Relaxed structures from a DFT study of Al(C2H5)3F adsorbed on Al-terminated Al3Ta(110)

They can include metastable forms and reference structures, such as a clean host or a free molecule. Learned potentials proposed many of the starting structures, and made any amorphous part.

A slab (Al67C6FH15Ta18), relaxed in rev-vdW-DF2 with the first 48 atoms held:
107
Lattice="10.8783 0 0 -2.7196 12.8247 0 0 0 27.5" pbc="T T F"
Al 1.36 2.138 6
Al 4.079 2.138 6
Al 6.799 2.138 6
Al 9.518 2.138 6
Al -1.36 6.412 6
Al 1.36 6.412 6
Al 4.079 6.412 6
Al 6.799 6.412 6
Al -1.36 10.687 6
Al 1.36 10.687 6
Al 4.079 10.687 6
Al 6.799 10.687 6
Al 0 0 7.36
Ta 2.72 0 7.36
Al 5.439 0 7.36
Ta 8.159 0 7.36
Ta 0 4.275 7.36
Al 2.72 4.275 7.36
Ta 5.439 4.275 7.36
Al 8.159 4.275 7.36
Al 0 8.55 7.36
Ta 2.72 8.55 7.36
Al 5.439 8.55 7.36
Ta 8.159 8.55 7.36
Al 1.36 2.138 8.72
Al 4.079 2.138 8.72
Al 6.799 2.138 8.72
Al 9.518 2.138 8.72
Al -1.36 6.412 8.72
Al 1.36 6.412 8.72
Al 4.079 6.412 8.72
Al 6.799 6.412 8.72
Al -1.36 10.687 8.72
Al 1.36 10.687 8.72
Al 4.079 10.687 8.72
Al 6.799 10.687 8.72
Ta 0 0 10.079
Al 2.72 0 10.079
Ta 5.439 0 10.079
Al 8.159 0 10.079
Al 0 4.275 10.079
Ta 2.72 4.275 10.079
Al 5.439 4.275 10.079
Ta 8.159 4.275 10.079
Ta 0 8.55 10.079
Al 2.72 8.55 10.079
Ta 5.439 8.55 10.079
Al 8.159 8.55 10.079
Al 1.357 2.134 11.413
Al 4.08 2.142 11.413
Al 6.799 2.141 11.414
Al 9.52 2.133 11.414
Al -1.359 6.414 11.415
Al 1.36 6.408 11.415
Al 4.081 6.41 11.413
Al 6.797 6.416 11.415
Al -1.362 10.686 11.415
Al 1.359 10.689 11.401
Al 4.08 10.689 11.395
Al 6.799 10.685 11.44
Ta 0 4.267 12.796
Ta 5.439 4.279 12.792
Ta 2.721 8.548 12.783
Ta 8.162 8.569 12.774
Ta 0.004 12.818 12.78
Ta 5.432 12.813 12.782
Al 5.436 0.014 12.983
Al 2.72 4.273 13.003
Al 8.158 4.277 13.013
Al 0.002 8.554 13.001
Al 5.446 8.577 13.009
Al 8.154 12.768 13.028
Al 1.359 2.123 14.048
Al 9.513 2.12 14.05
Al 1.373 10.699 14.029
Al 4.056 10.707 14.014
Al 4.079 2.131 14.053
Al 6.803 2.127 14.054
Al 1.356 6.412 14.055
Al 4.085 6.417 14.051
Al 6.809 6.434 14.053
Al 9.511 6.427 14.053
Al -1.325 10.661 14.106
Al 6.779 10.669 14.211
F 6.7 10.666 16.036
H -1.614 11.536 16.015
H -1.485 9.695 16.097
H 9.821 0.744 16.565
H 6.614 7.816 16.745
C -1.417 10.648 16.668
H 0.79 10.871 16.698
H 0.563 0.822 17.28
H 8.285 7.569 17.267
C -0.082 10.793 17.383
C 10.365 0.805 17.527
C 7.257 7.725 17.639
Al 7.678 10.669 17.65
H 10.124 1.788 17.968
H 0.107 9.928 18.036
H -0.065 11.696 18.014
H 6.96 6.797 18.156
C 7.283 12.445 18.438
C 7.155 8.974 18.529
H 6.209 12.496 18.697
H 6.121 9.072 18.909
H 7.775 8.832 19.434
H 7.813 12.549 19.403

A slab (Al67C6FH15Ta18), relaxed in rev-vdW-DF2 with the first 48 atoms held:
107
Lattice="10.8783 0 0 -2.7196 12.8247 0 0 0 27.5" pbc="T T F"
Al 1.36 2.138 6
Al 4.079 2.138 6
Al 6.799 2.138 6
Al 9.518 2.138 6
Al -1.36 6.412 6
Al 1.36 6.412 6
Al 4.079 6.412 6
Al 6.799 6.412 6
Al -1.36 10.687 6
Al 1.36 10.687 6
Al 4.079 10.687 6
Al 6.799 10.687 6
Al 0 0 7.36
Ta 2.72 0 7.36
Al 5.439 0 7.36
Ta 8.159 0 7.36
Ta 0 4.275 7.36
Al 2.72 4.275 7.36
Ta 5.439 4.275 7.36
Al 8.159 4.275 7.36
Al 0 8.55 7.36
Ta 2.72 8.55 7.36
Al 5.439 8.55 7.36
Ta 8.159 8.55 7.36
Al 1.36 2.138 8.72
Al 4.079 2.138 8.72
Al 6.799 2.138 8.72
Al 9.518 2.138 8.72
Al -1.36 6.412 8.72
Al 1.36 6.412 8.72
Al 4.079 6.412 8.72
Al 6.799 6.412 8.72
Al -1.36 10.687 8.72
Al 1.36 10.687 8.72
Al 4.079 10.687 8.72
Al 6.799 10.687 8.72
Ta 0 0 10.079
Al 2.72 0 10.079
Ta 5.439 0 10.079
Al 8.159 0 10.079
Al 0 4.275 10.079
Ta 2.72 4.275 10.079
Al 5.439 4.275 10.079
Ta 8.159 4.275 10.079
Ta 0 8.55 10.079
Al 2.72 8.55 10.079
Ta 5.439 8.55 10.079
Al 8.159 8.55 10.079
Al 1.36 2.134 11.414
Al 4.079 2.133 11.414
Al 6.801 2.141 11.413
Al 9.516 2.142 11.414
Al -1.36 6.414 11.44
Al 1.359 6.41 11.395
Al 4.08 6.41 11.401
Al 6.801 6.414 11.415
Al -1.358 10.684 11.415
Al 1.358 10.689 11.413
Al 4.079 10.691 11.414
Al 6.798 10.686 11.415
Ta 8.158 0.008 12.796
Ta 0.007 4.287 12.782
Ta 5.435 4.282 12.78
Ta 8.156 8.531 12.774
Ta 2.718 8.551 12.783
Ta 0 12.821 12.792
Al 5.439 0.002 13.003
Al 2.723 4.261 12.983
Al 8.164 4.332 13.028
Al -0.008 8.523 13.009
Al 5.437 8.546 13
Al -2.719 12.823 13.013
Al 6.8 2.152 14.048
Al 9.523 2.154 14.05
Al 1.383 6.393 14.014
Al 4.066 6.401 14.029
Al 1.356 2.148 14.054
Al 4.079 2.144 14.053
Al 6.764 6.44 14.106
Al -1.37 10.666 14.052
Al 1.354 10.683 14.051
Al 4.083 10.688 14.055
Al 6.806 10.673 14.053
Al -1.34 6.431 14.213
H 7.045 5.576 16.018
F -1.264 6.433 16.038
H 6.928 7.419 16.09
H 9.164 3.529 16.57
H 4.644 6.261 16.692
C 6.853 6.469 16.666
H -1.154 9.284 16.748
H 7.55 3.473 17.299
H 8.051 9.539 17.261
C 5.515 6.336 17.379
C 8.629 3.478 17.537
C -1.802 9.379 17.639
Al 8.635 6.438 17.651
H 8.862 2.493 17.978
H 5.491 5.436 18.012
H 5.33 7.205 18.028
H -1.502 10.307 18.157
C 9.012 4.66 18.442
C -1.709 8.13 18.53
H -0.791 4.596 18.695
H -0.677 8.026 18.911
H 8.488 4.566 19.41
H 8.548 8.278 19.433

A slab (Al67C6FH15Ta18), relaxed in rev-vdW-DF2 with the first 48 atoms held:
107
Lattice="10.8783 0 0 -2.7196 12.8247 0 0 0 27.5" pbc="T T F"
Al 1.36 2.138 6
Al 4.079 2.138 6
Al 6.799 2.138 6
Al 9.518 2.138 6
Al -1.36 6.412 6
Al 1.36 6.412 6
Al 4.079 6.412 6
Al 6.799 6.412 6
Al -1.36 10.687 6
Al 1.36 10.687 6
Al 4.079 10.687 6
Al 6.799 10.687 6
Al 0 0 7.36
Ta 2.72 0 7.36
Al 5.439 0 7.36
Ta 8.159 0 7.36
Ta 0 4.275 7.36
Al 2.72 4.275 7.36
Ta 5.439 4.275 7.36
Al 8.159 4.275 7.36
Al 0 8.55 7.36
Ta 2.72 8.55 7.36
Al 5.439 8.55 7.36
Ta 8.159 8.55 7.36
Al 1.36 2.138 8.72
Al 4.079 2.138 8.72
Al 6.799 2.138 8.72
Al 9.518 2.138 8.72
Al -1.36 6.412 8.72
Al 1.36 6.412 8.72
Al 4.079 6.412 8.72
Al 6.799 6.412 8.72
Al -1.36 10.687 8.72
Al 1.36 10.687 8.72
Al 4.079 10.687 8.72
Al 6.799 10.687 8.72
Ta 0 0 10.079
Al 2.72 0 10.079
Ta 5.439 0 10.079
Al 8.159 0 10.079
Al 0 4.275 10.079
Ta 2.72 4.275 10.079
Al 5.439 4.275 10.079
Ta 8.159 4.275 10.079
Ta 0 8.55 10.079
Al 2.72 8.55 10.079
Ta 5.439 8.55 10.079
Al 8.159 8.55 10.079
Al 1.359 2.141 11.413
Al 4.081 2.133 11.417
Al 6.796 2.134 11.415
Al 9.519 2.142 11.413
Al -1.358 6.41 11.413
Al 1.358 6.416 11.417
Al 4.08 6.414 11.415
Al 6.799 6.408 11.415
Al -1.359 10.689 11.395
Al 1.36 10.685 11.434
Al 4.077 10.686 11.414
Al 6.799 10.69 11.401
Ta 0 4.279 12.792
Ta 5.44 4.269 12.796
Ta 8.16 8.548 12.783
Ta 2.722 8.57 12.774
Ta -0.007 12.813 12.781
Ta 5.444 12.818 12.78
Al -0.003 0.014 12.983
Al 2.72 4.278 13.013
Al 8.159 4.273 13.004
Al 0.006 8.574 13.006
Al 5.441 8.556 12.998
Al 2.716 12.772 13.025
Al -1.384 10.706 14.015
Al 6.814 10.699 14.028
Al 1.364 2.128 14.054
Al 4.075 2.119 14.056
Al 6.797 2.124 14.053
Al 9.518 2.132 14.053
Al -1.354 6.418 14.053
Al 1.37 6.435 14.057
Al 4.072 6.429 14.056
Al 6.796 6.414 14.056
Al 4.118 10.665 14.106
Al 1.341 10.671 14.191
H 4.051 9.652 16.033
F 1.264 10.672 16.003
H 3.777 11.481 16.051
H 0 8.321 16.642
C 4.032 10.575 16.657
H 6.211 10.982 16.732
H 4.102 0.486 16.985
H 2.358 7.802 17.445
C 5.345 10.783 17.398
H 5.758 0.57 17.613
Al 2.232 10.358 17.589
C 0.233 8.169 17.711
C 4.702 0.445 17.912
H -0.039 7.127 17.954
C 1.707 8.491 18.019
H 5.603 9.896 17.996
H 5.277 11.639 18.087
H -0.455 8.82 18.276
H 4.434 1.336 18.505
C 1.756 11.948 18.67
H 0.699 11.882 18.987
H 1.916 8.267 19.081
H 2.335 11.959 19.611

A slab (Al67C6FH15Ta18), relaxed in rev-vdW-DF2 with the first 48 atoms held:
107
Lattice="10.8783 0 0 -2.7196 12.8247 0 0 0 27.5" pbc="T T F"
Al 1.36 2.138 6
Al 4.079 2.138 6
Al 6.799 2.138 6
Al 9.518 2.138 6
Al -1.36 6.412 6
Al 1.36 6.412 6
Al 4.079 6.412 6
Al 6.799 6.412 6
Al -1.36 10.687 6
Al 1.36 10.687 6
Al 4.079 10.687 6
Al 6.799 10.687 6
Al 0 0 7.36
Ta 2.72 0 7.36
Al 5.439 0 7.36
Ta 8.159 0 7.36
Ta 0 4.275 7.36
Al 2.72 4.275 7.36
Ta 5.439 4.275 7.36
Al 8.159 4.275 7.36
Al 0 8.55 7.36
Ta 2.72 8.55 7.36
Al 5.439 8.55 7.36
Ta 8.159 8.55 7.36
Al 1.36 2.138 8.72
Al 4.079 2.138 8.72
Al 6.799 2.138 8.72
Al 9.518 2.138 8.72
Al -1.36 6.412 8.72
Al 1.36 6.412 8.72
Al 4.079 6.412 8.72
Al 6.799 6.412 8.72
Al -1.36 10.687 8.72
Al 1.36 10.687 8.72
Al 4.079 10.687 8.72
Al 6.799 10.687 8.72
Ta 0 0 10.079
Al 2.72 0 10.079
Ta 5.439 0 10.079
Al 8.159 0 10.079
Al 0 4.275 10.079
Ta 2.72 4.275 10.079
Al 5.439 4.275 10.079
Ta 8.159 4.275 10.079
Ta 0 8.55 10.079
Al 2.72 8.55 10.079
Ta 5.439 8.55 10.079
Al 8.159 8.55 10.079
Al 1.358 2.134 11.414
Al 4.08 2.135 11.416
Al 6.799 2.141 11.413
Al 9.521 2.14 11.414
Al -1.358 6.417 11.413
Al 1.357 6.415 11.414
Al 4.079 6.408 11.412
Al 6.798 6.41 11.415
Al -1.36 10.689 11.442
Al 1.357 10.689 11.413
Al 4.079 10.685 11.402
Al 6.8 10.685 11.394
Ta 8.162 0.002 12.783
Ta 0 4.28 12.797
Ta 5.44 4.273 12.79
Ta 2.723 8.556 12.78
Ta 8.152 8.563 12.782
Ta 0.002 12.806 12.773
Al 2.72 4.271 13.011
Al 8.158 4.278 13.005
Al 5.435 8.537 12.983
Al -0.004 8.606 13.028
Al -2.712 12.8 13.01
Al 2.722 12.818 13
Al 1.361 6.426 14.049
Al 4.093 10.676 14.029
Al 6.776 10.668 14.013
Al 1.37 2.119 14.053
Al 4.072 2.12 14.053
Al 6.796 2.135 14.054
Al 9.524 2.135 14.051
Al -1.362 6.429 14.05
Al 4.077 6.419 14.052
Al 6.801 6.424 14.053
Al 1.395 10.714 14.107
Al -1.38 10.706 14.211
H 1.108 9.845 16.015
F -1.459 10.709 16.036
H 1.233 11.686 16.094
H -1.039 7.804 16.567
H 3.511 10.515 16.698
C 1.303 10.735 16.667
H 1.15 0.733 16.751
H 2.823 0.991 17.263
H 0.58 7.737 17.285
C 2.639 10.592 17.382
C -0.497 7.749 17.53
C 1.798 0.828 17.641
Al -0.48 10.709 17.649
H -0.733 6.765 17.973
H 2.656 9.69 18.014
H 2.826 11.459 18.035
H 1.497 1.753 18.161
C -0.866 8.933 18.439
C -1.01 12.402 18.53
H 8.938 8.876 18.698
H -2.042 12.297 18.915
H -0.337 8.833 19.405
H -0.387 12.548 19.432

A slab (Al67C6FH15Ta18), relaxed in rev-vdW-DF2 with the first 48 atoms held:
107
Lattice="10.8783 0 0 -2.7196 12.8247 0 0 0 27.5" pbc="T T F"
Al 1.36 2.138 6
Al 4.079 2.138 6
Al 6.799 2.138 6
Al 9.518 2.138 6
Al -1.36 6.412 6
Al 1.36 6.412 6
Al 4.079 6.412 6
Al 6.799 6.412 6
Al -1.36 10.687 6
Al 1.36 10.687 6
Al 4.079 10.687 6
Al 6.799 10.687 6
Al 0 0 7.36
Ta 2.72 0 7.36
Al 5.439 0 7.36
Ta 8.159 0 7.36
Ta 0 4.275 7.36
Al 2.72 4.275 7.36
Ta 5.439 4.275 7.36
Al 8.159 4.275 7.36
Al 0 8.55 7.36
Ta 2.72 8.55 7.36
Al 5.439 8.55 7.36
Ta 8.159 8.55 7.36
Al 1.36 2.138 8.72
Al 4.079 2.138 8.72
Al 6.799 2.138 8.72
Al 9.518 2.138 8.72
Al -1.36 6.412 8.72
Al 1.36 6.412 8.72
Al 4.079 6.412 8.72
Al 6.799 6.412 8.72
Al -1.36 10.687 8.72
Al 1.36 10.687 8.72
Al 4.079 10.687 8.72
Al 6.799 10.687 8.72
Ta 0 0 10.079
Al 2.72 0 10.079
Ta 5.439 0 10.079
Al 8.159 0 10.079
Al 0 4.275 10.079
Ta 2.72 4.275 10.079
Al 5.439 4.275 10.079
Ta 8.159 4.275 10.079
Ta 0 8.55 10.079
Al 2.72 8.55 10.079
Ta 5.439 8.55 10.079
Al 8.159 8.55 10.079
Al 1.36 2.134 11.414
Al 4.079 2.133 11.413
Al 6.801 2.141 11.413
Al 9.517 2.142 11.414
Al -1.36 6.414 11.44
Al 1.359 6.41 11.395
Al 4.08 6.41 11.401
Al 6.802 6.414 11.415
Al -1.358 10.683 11.415
Al 1.358 10.689 11.413
Al 4.08 10.691 11.414
Al 6.798 10.685 11.415
Ta 8.158 0.008 12.796
Ta 0.008 4.287 12.782
Ta 5.436 4.281 12.778
Ta 8.155 8.53 12.775
Ta 2.718 8.551 12.783
Ta 0 12.82 12.792
Al 5.439 0.002 13.003
Al 2.723 4.261 12.983
Al 8.164 4.331 13.026
Al -0.007 8.523 13.009
Al 5.437 8.544 13.002
Al -2.719 12.822 13.014
Al 6.8 2.151 14.048
Al 9.524 2.155 14.05
Al 1.384 6.392 14.014
Al 4.066 6.4 14.029
Al 1.356 2.148 14.054
Al 4.08 2.143 14.053
Al 6.764 6.434 14.107
Al -1.37 10.666 14.053
Al 1.354 10.682 14.051
Al 4.083 10.688 14.055
Al 6.806 10.672 14.053
Al -1.339 6.432 14.212
H 7.082 5.522 16
F -1.257 6.444 16.037
H 6.902 7.357 16.115
H 9.323 3.523 16.574
H 4.663 6.103 16.697
C 6.862 6.393 16.67
H -1.268 9.303 16.753
H 7.696 3.403 17.271
H 7.933 9.488 17.284
C 5.532 6.195 17.383
C 8.769 3.451 17.53
Al 8.645 6.411 17.652
C -1.91 9.368 17.651
H 9.032 2.476 17.977
H 5.544 5.28 17.995
H 5.318 7.041 18.053
H -1.644 10.304 18.17
C 9.087 4.648 18.441
C 9.12 8.119 18.535
H -0.719 4.629 18.711
H -0.718 8.056 18.905
H 8.552 4.529 19.402
H 8.503 8.237 19.445
